Relaxed surfaces of Y4BSe3 (Cmmm)

Miller indices refer to the conventional cell with roughly a = 8.2 Å, b = 11.4 Å, c = 4.0 Å. A slab's termination, or an adsorbate's site, needn't be the most stable one. Unless it was free, the lattice is the bulk crystal's, which may come from another functional.

A (201) slab with N added as an adsorbate (3 B, 1 N, 9 Se and 12 Y atoms), relaxed in RPBE with the first 15 atoms held:
25
Lattice="8.1384 0 0 -0.0262 8.1383 0 0 0 21.407" pbc="T T F"
Se 5.079 1.013 6.367
Se 0.996 5.082 6.367
Se 0.997 1 6.493
Y 6.899 3.251 6.664
Y 3.229 6.909 6.664
Y 6.911 6.934 6.704
B 5.097 5.113 6.774
Y 3.15 3.16 6.902
Y 4.949 4.965 9.35
Y 4.925 1.229 9.454
B 3.069 3.079 9.454
Se 7.138 3.079 9.454
Y 1.213 4.929 9.454
Se 3.056 7.148 9.454
Se 7.125 7.148 9.454
Y 1.215 1.219 9.511
Y 3.116 3.126 11.976
N 1.574 1.578 12.156
Y 7.493 2.792 12.231
Y 7.06 7.083 12.197
Y 2.768 7.502 12.231
B 0.609 0.611 12.288
Se 5.114 1.065 12.539
Se 1.048 5.117 12.54
Se 5.09 5.107 12.562

A (201) slab with N added as an adsorbate (3 B, 1 N, 9 Se and 12 Y atoms), relaxed in RPBE with the first 15 atoms held:
25
Lattice="8.1384 0 0 -0.0262 8.1383 0 0 0 21.407" pbc="T T F"
Se 5.079 1.013 6.367
Se 0.996 5.082 6.367
Se 0.997 1 6.493
Y 6.899 3.251 6.664
Y 3.229 6.909 6.664
Y 6.911 6.934 6.704
B 5.097 5.113 6.774
Y 3.15 3.16 6.902
Y 4.949 4.965 9.35
Y 4.925 1.229 9.454
B 3.069 3.079 9.454
Se 7.138 3.079 9.454
Y 1.213 4.929 9.454
Se 3.056 7.148 9.454
Se 7.125 7.148 9.454
Y 1.219 1.236 9.526
Y 3.053 3.018 11.945
B 1.077 1.097 12.158
Y 7.19 2.984 12.181
Y 2.89 7.3 12.298
Y 7.257 7.272 12.268
Se 1.035 5.01 12.497
Se 5.134 5.139 12.461
Se 5.118 1.039 12.615
N 1.001 0.089 13.097

A (201) slab (3 B, 9 Se and 12 Y atoms), relaxed in RPBE with the first 15 atoms held:
24
Lattice="8.1384 0 0 -0.0262 8.1383 0 0 0 21.407" pbc="T T F"
Se 5.079 1.013 6.367
Se 0.996 5.082 6.367
Se 0.997 1 6.493
Y 6.899 3.251 6.664
Y 3.229 6.909 6.664
Y 6.911 6.934 6.704
B 5.097 5.113 6.774
Y 3.15 3.16 6.902
Y 4.949 4.965 9.35
Y 4.925 1.229 9.454
B 3.069 3.079 9.454
Se 7.138 3.079 9.454
Y 1.213 4.929 9.454
Se 3.056 7.148 9.454
Se 7.125 7.148 9.454
Y 1.189 1.193 9.561
Y 2.989 2.998 12.007
B 1.039 1.042 12.138
Y 7.379 2.907 12.245
Y 2.884 7.388 12.245
Y 7.336 7.359 12.204
Se 5.142 5.159 12.414
Se 5.144 1.077 12.539
Se 1.061 5.147 12.539

A (201) slab with H added as an adsorbate (3 B, 1 H, 9 Se and 12 Y atoms), relaxed in RPBE with the first 15 atoms held:
25
Lattice="8.1384 0 0 -0.0262 8.1383 0 0 0 21.407" pbc="T T F"
Se 5.079 1.013 6.367
Se 0.996 5.082 6.367
Se 0.997 1 6.493
Y 6.899 3.251 6.664
Y 3.229 6.909 6.664
Y 6.911 6.934 6.704
B 5.097 5.113 6.774
Y 3.15 3.16 6.902
Y 4.949 4.965 9.35
Y 4.925 1.229 9.454
B 3.069 3.079 9.454
Se 7.138 3.079 9.454
Y 1.213 4.929 9.454
Se 3.056 7.148 9.454
Se 7.125 7.148 9.454
Y 1.208 1.206 9.57
Y 3.02 3.035 11.986
B 1.052 1.049 12.168
Y 7.315 2.988 12.207
Y 2.916 7.373 12.211
Y 7.319 7.353 12.178
Se 5.151 5.197 12.438
Se 5.15 1.096 12.562
Se 1.064 5.16 12.562
H 1.045 0.332 13.234

A (201) slab with H added as an adsorbate (3 B, 1 H, 9 Se and 12 Y atoms), relaxed in RPBE with the first 15 atoms held:
25
Lattice="8.1384 0 0 -0.0262 8.1383 0 0 0 21.407" pbc="T T F"
Se 5.079 1.013 6.367
Se 0.996 5.082 6.367
Se 0.997 1 6.493
Y 6.899 3.251 6.664
Y 3.229 6.909 6.664
Y 6.911 6.934 6.704
B 5.097 5.113 6.774
Y 3.15 3.16 6.902
Y 4.949 4.965 9.35
Y 4.925 1.229 9.454
B 3.069 3.079 9.454
Se 7.138 3.079 9.454
Y 1.213 4.929 9.454
Se 3.056 7.148 9.454
Se 7.125 7.148 9.454
Y 1.203 1.207 9.595
Y 3.028 3.038 11.984
B 1.039 1.042 12.169
Y 7.332 2.979 12.205
Y 2.955 7.341 12.205
Y 7.326 7.35 12.175
Se 5.167 5.183 12.441
Se 5.156 1.092 12.57
Se 1.075 5.16 12.57
H 0.658 0.661 13.331

A (201) slab with OH added as an adsorbate (3 B, 1 H, 1 O, 9 Se and 12 Y atoms), relaxed in RPBE with the first 15 atoms held:
26
Lattice="8.1384 0 0 -0.0262 8.1383 0 0 0 21.407" pbc="T T F"
Se 5.079 1.013 6.367
Se 0.996 5.082 6.367
Se 0.997 1 6.493
Y 6.899 3.251 6.664
Y 3.229 6.909 6.664
Y 6.911 6.934 6.704
B 5.097 5.113 6.774
Y 3.15 3.16 6.902
Y 4.949 4.965 9.35
Y 4.925 1.229 9.454
B 3.069 3.079 9.454
Se 7.138 3.079 9.454
Y 1.213 4.929 9.454
Se 3.056 7.148 9.454
Se 7.125 7.148 9.454
Y 1.172 1.166 9.529
B 1.008 1.317 12.005
Y 2.992 3.009 12
Y 7.311 2.958 12.216
Se 1.043 5.063 12.346
Se 5.107 5.236 12.414
Y 2.786 7.39 12.43
Y 7.479 7.439 12.422
Se 5.127 1.056 12.546
O 1.097 7.538 13.969
H 1.098 0.36 14.167

A (201) slab with OH added as an adsorbate (3 B, 1 H, 1 O, 9 Se and 12 Y atoms), relaxed in RPBE with the first 15 atoms held:
26
Lattice="8.1384 0 0 -0.0262 8.1383 0 0 0 21.407" pbc="T T F"
Se 5.079 1.013 6.367
Se 0.996 5.082 6.367
Se 0.997 1 6.493
Y 6.899 3.251 6.664
Y 3.229 6.909 6.664
Y 6.911 6.934 6.704
B 5.097 5.113 6.774
Y 3.15 3.16 6.902
Y 4.949 4.965 9.35
Y 4.925 1.229 9.454
B 3.069 3.079 9.454
Se 7.138 3.079 9.454
Y 1.213 4.929 9.454
Se 3.056 7.148 9.454
Se 7.125 7.148 9.454
Y 1.194 1.165 9.584
Y 2.977 3.022 12.018
B 0.966 1.121 12.136
Y 7.32 7.391 12.217
Y 7.364 2.924 12.256
Se 5.138 5.15 12.376
Se 5.151 1.11 12.457
Se 1.025 5.147 12.454
Y 2.884 7.391 12.746
O 2.879 7.399 14.764
H 2.646 7.658 15.661

A (201) slab (4 B, 12 Se and 16 Y atoms), relaxed in r2SCAN:
32
Lattice="8.057 0 0 -0.0044 8.057 0 0 0 24.1908" pbc="T T F"
Se 5.034 1.001 7.635
Se 0.999 5.035 7.635
Se 0.987 0.987 7.76
Y 6.849 3.211 7.899
Y 3.207 6.851 7.899
B 5.067 5.069 8
Y 6.878 6.881 7.977
Y 3.108 3.11 8.15
Y 4.918 4.92 10.521
Y 4.883 1.206 10.661
B 3.034 3.036 10.671
Se 7.078 3.04 10.676
Y 1.204 4.884 10.661
Se 3.036 7.08 10.676
Se 7.083 7.087 10.73
Y 1.177 1.178 10.813
Y 2.95 2.952 13.378
B 1.093 1.094 13.52
Se 5.106 1.089 13.515
Y 7.301 2.923 13.529
Se 1.087 5.107 13.515
Se 5.097 5.1 13.461
Y 2.919 7.302 13.529
Y 7.262 7.266 13.669
Y 1.019 1.019 16.041
Y 5.302 5.305 16.214
B 7.113 7.117 16.191
Y 5.335 0.919 16.292
Y 0.916 5.336 16.292
Se 3.14 3.142 16.431
Se 7.15 3.128 16.555
Se 3.124 7.151 16.555

A (010) slab (3 B, 9 Se and 12 Y atoms), relaxed in r2SCAN with the first 8 atoms held:
24
Lattice="3.9766 0 0 0 8.1551 0 0 0 29.7949" pbc="T T F"
Y 1.988 4.078 13.349
Se 0 2.039 13.597
Se 0 6.116 13.597
Y 1.988 0 13.845
B 1.988 0 16.446
Y 0 1.788 16.446
Se 1.988 4.078 16.446
Y 0 6.367 16.446
Se 0 2.011 7.712
Se 0 6.144 7.712
Y 1.988 0 8.12
Y 1.988 4.078 8.253
Y 0 2.326 10.73
B 1.988 4.078 10.731
Y 0 5.829 10.73
Se 1.988 0 10.838
Y 1.988 0 19.062
Se 0 2.029 19.302
Se 0 6.127 19.302
Y 1.988 4.078 19.525
B 1.988 4.078 21.944
Y 0 2.327 22.133
Y 0 5.828 22.133
Se 1.988 0 22.157

A (150) slab (10 B, 30 Se and 40 Y atoms), relaxed in r2SCAN:
80
Lattice="7.9532 0 0 0 21.1692 0 0 0 26.2767" pbc="T T F"
Se 3.973 10.407 7.535
Se 5.966 20.772 7.716
Y 4.129 18.691 8.306
Y 7.799 18.692 8.309
Se 7.95 6.6 8.534
Y 2.047 8.71 8.535
Y 5.906 8.712 8.53
Se 3.981 6.579 8.64
B 1.991 17.224 8.894
B 5.962 17.132 9.024
Y 0 15.445 9.3
Y 3.976 15.441 9.302
Y 1.968 4.767 9.497
Y 5.985 4.751 9.48
Se 0.019 2.744 9.691
Se 3.958 2.76 9.692
Se 1.968 13.327 9.878
Se 5.986 13.327 9.87
Y 3.98 11.17 10.33
Y 5.965 0.81 10.452
Y 7.95 11.17 10.462
Y 1.989 0.932 10.771
B 2.003 9.406 10.931
B 5.95 9.41 10.922
Se 0.021 19.981 10.895
Se 3.955 19.985 10.891
Y 1.99 17.942 11.205
Y 5.963 17.899 11.313
Y 0.003 7.743 11.36
Y 3.974 7.722 11.413
Se 1.979 5.497 12.126
Se 5.973 5.495 12.111
Se 0.017 16.024 12.069
Se 3.96 16.027 12.087
Y 0.005 3.225 12.667
Y 3.971 3.226 12.667
Y 1.986 14.12 12.825
Y 5.968 14.125 12.817
B 5.965 1.524 13.107
Se 3.977 12.119 13.114
B 1.989 1.544 13.169
Se 0.001 12.118 13.162
Y 1.992 10.112 13.459
Y 5.963 10.118 13.452
Y 3.982 21.012 13.61
Y 7.948 21.011 13.61
Se 3.994 8.213 14.208
Se 7.937 8.21 14.189
Se 1.997 18.743 14.166
Se 5.956 18.74 14.151
Y 3.979 16.494 14.917
Y 7.951 16.515 14.864
Y 1.987 6.339 14.964
Y 5.967 6.295 15.071
B 5.98 14.831 15.346
Se 3.997 4.256 15.382
Se 7.932 4.253 15.385
B 1.973 14.827 15.355
Y 5.966 2.136 15.506
Y 1.988 2.258 15.825
Y 3.974 13.068 15.814
Y 0.003 13.067 15.947
Se 2.009 10.911 16.406
Se 5.945 10.91 16.399
Se 3.996 0.324 16.586
Se 7.935 0.308 16.585
Y 2.009 19.487 16.797
Y 5.945 19.471 16.78
Y 0 8.797 16.975
Y 3.977 8.792 16.977
B 1.985 7.105 17.253
B 5.967 7.013 17.383
Se 0.004 17.658 17.637
Y 1.93 15.525 17.746
Y 6.024 15.527 17.742
Se 3.974 17.637 17.743
Y 0.153 5.546 17.971
Y 3.823 5.545 17.968
Se 1.989 3.465 18.56
Se 7.95 13.83 18.741

A (311) slab (5 B, 15 Se and 20 Y atoms), relaxed in r2SCAN with the first 14 atoms held:
40
Lattice="8.057 0 0 -1.9583 10.4173 0 0 0 26.3093" pbc="T T F"
Y 4.936 3.345 11.3
Y 1.21 3.44 11.455
Se 3.047 1.334 12.054
Se 7.076 1.334 12.054
Y 2.926 9.644 12.652
Y -0.8 9.739 12.807
B 1.087 7.876 13.155
Se 5.115 7.876 13.155
Y 2.973 6.012 13.502
Y -0.753 6.107 13.657
Se 1.084 4.001 14.256
Se 5.113 4.001 14.256
Y 2.922 1.894 14.854
Y 7.253 1.989 15.009
Se 5.036 6.156 7.524
Y 6.698 4.102 8.292
Se 0.987 2.467 8.504
Y 3.24 4.29 8.553
B 5.041 2.45 8.963
Y 3.155 0.73 9.351
Y 6.89 0.702 9.387
Se 3.044 9.055 9.698
Se -0.951 9.103 9.811
Y 4.915 6.994 10.281
Y 1.156 7.163 10.734
Se -0.958 5.221 10.882
B 3.03 5.208 10.915
B 1.093 0.112 15.34
Se 5.107 0.127 15.336
Y 1.027 8.682 15.827
Y 5.307 8.729 15.835
Se 3.167 6.654 16.472
Se -0.912 6.708 16.602
Y 5.303 4.595 16.926
Y 0.916 4.575 16.995
B 7.121 2.84 17.398
Y 1.074 0.923 17.746
Se 3.117 2.93 17.678
Y 5.223 1.104 17.974
Se 1.236 9.685 18.604

A (311) slab (10 B, 30 Se and 40 Y atoms), relaxed in r2SCAN:
80
Lattice="8.057 0 0 -3.9166 20.8345 0 0 0 26.3093" pbc="T T F"
Se 1.121 19.324 7.603
Se -2.983 19.197 7.796
Y 2.965 17.411 8.253
Y 4.694 6.8 8.367
Y -0.827 17.551 8.464
Se 7.076 5.211 8.553
Y 1.325 6.998 8.64
Se 5.146 15.479 8.58
B 3.067 5.167 9.022
B 1.148 15.531 8.974
Y -0.684 13.87 9.293
Y 1.173 3.431 9.372
Y 2.962 13.854 9.371
Y 4.949 3.412 9.472
Se 3.049 1.368 9.747
Se 1.117 11.696 9.665
Se 5.158 11.71 9.782
Se 7.073 1.428 9.875
Y 1.003 20.12 10.28
Y 2.976 9.677 10.388
Y -2.785 20.162 10.476
Y -0.79 9.818 10.709
Se 5.135 7.899 10.934
B 1.066 7.897 10.957
B -0.876 18.291 10.959
Se 3.144 18.294 10.967
Y 1.002 16.441 11.301
Y 2.97 6.021 11.422
Y -0.753 6.153 11.437
Y -2.676 16.538 11.401
Se -0.885 14.403 12.049
Se 1.06 4.01 12.107
Se 5.117 4.029 12.141
Se 3.182 14.4 12.08
Y 2.89 1.871 12.645
Y 0.973 12.316 12.633
Y 7.26 1.962 12.847
Y 5.304 12.362 12.755
B 1.082 0.125 13.155
Se 5.111 0.125 13.155
B -0.876 10.543 13.155
Se 3.152 10.543 13.155
Y -0.955 19.124 13.462
Y 1.001 8.723 13.555
Y 5.332 8.77 13.676
Y 3.415 19.214 13.665
Se 3.123 6.685 14.229
Se -2.812 17.075 14.202
Se 1.188 17.056 14.169
Se -0.867 6.682 14.26
Y 0.924 4.548 14.909
Y -0.999 14.932 14.873
Y 3.335 15.064 14.887
Y 5.303 4.645 15.008
Se 3.161 2.791 15.342
B 7.181 2.794 15.35
Se 1.17 13.187 15.375
B 5.239 13.188 15.353
Y -0.962 11.267 15.601
Y 1.033 0.924 15.833
Y 3.328 11.409 15.921
Y 5.302 0.965 16.03
Se -0.769 19.658 16.434
Se 1.147 9.375 16.527
Se 5.188 9.389 16.644
Se 3.256 19.718 16.562
Y 1.356 17.673 16.837
Y 3.343 7.231 16.938
Y -2.925 17.654 16.938
Y -1.068 7.215 17.016
B 5.157 5.555 17.335
B 3.238 15.918 17.288
Se 1.159 5.606 17.729
Y 4.98 14.087 17.669
Y 7.132 3.534 17.845
Se -0.771 15.875 17.756
Y 1.611 14.286 17.942
Y 3.34 3.674 18.057
Se 1.231 1.888 18.513
Se 5.184 1.761 18.706

A (311) slab (5 B, 15 Se and 20 Y atoms), relaxed in r2SCAN with the first 14 atoms held:
40
Lattice="8.057 0 0 -1.9583 10.4173 0 0 0 25.7109" pbc="T T F"
B 1.087 7.876 10.953
Se 5.115 7.876 10.953
Y 2.973 6.012 11.3
Y -0.753 6.107 11.455
Se 1.084 4.001 12.054
Se 5.113 4.001 12.054
Y 2.922 1.894 12.652
Y 7.253 1.989 12.807
B 1.082 0.125 13.155
Se 5.111 0.125 13.155
Y 1.01 8.679 13.502
Y 5.341 8.774 13.657
Se -0.878 6.668 14.256
Se 3.15 6.668 14.256
Se 3.072 8.901 7.606
Se -1.024 8.77 7.779
Y 4.922 6.996 8.236
Y 1.126 7.129 8.469
Se 7.097 5.079 8.606
B 3.095 5.114 8.982
Y 4.924 3.431 9.349
Y 1.254 3.456 9.282
Se 3.062 1.342 9.763
Se 7.08 1.373 9.896
Y 2.974 9.702 10.28
Y -0.82 9.739 10.445
Y 0.953 4.536 14.911
Y 5.289 4.647 14.911
Se 3.127 2.773 15.401
B 7.189 2.78 15.386
Y 1.007 0.834 15.577
Y 5.309 1.009 15.95
Se 1.161 9.314 16.534
Se 5.206 9.372 16.65
Y 3.321 7.28 16.908
Y -0.989 7.255 16.962
B 5.181 5.52 17.323
Y 6.926 3.691 17.706
Se 1.178 5.482 17.799
Y 3.557 3.875 17.971
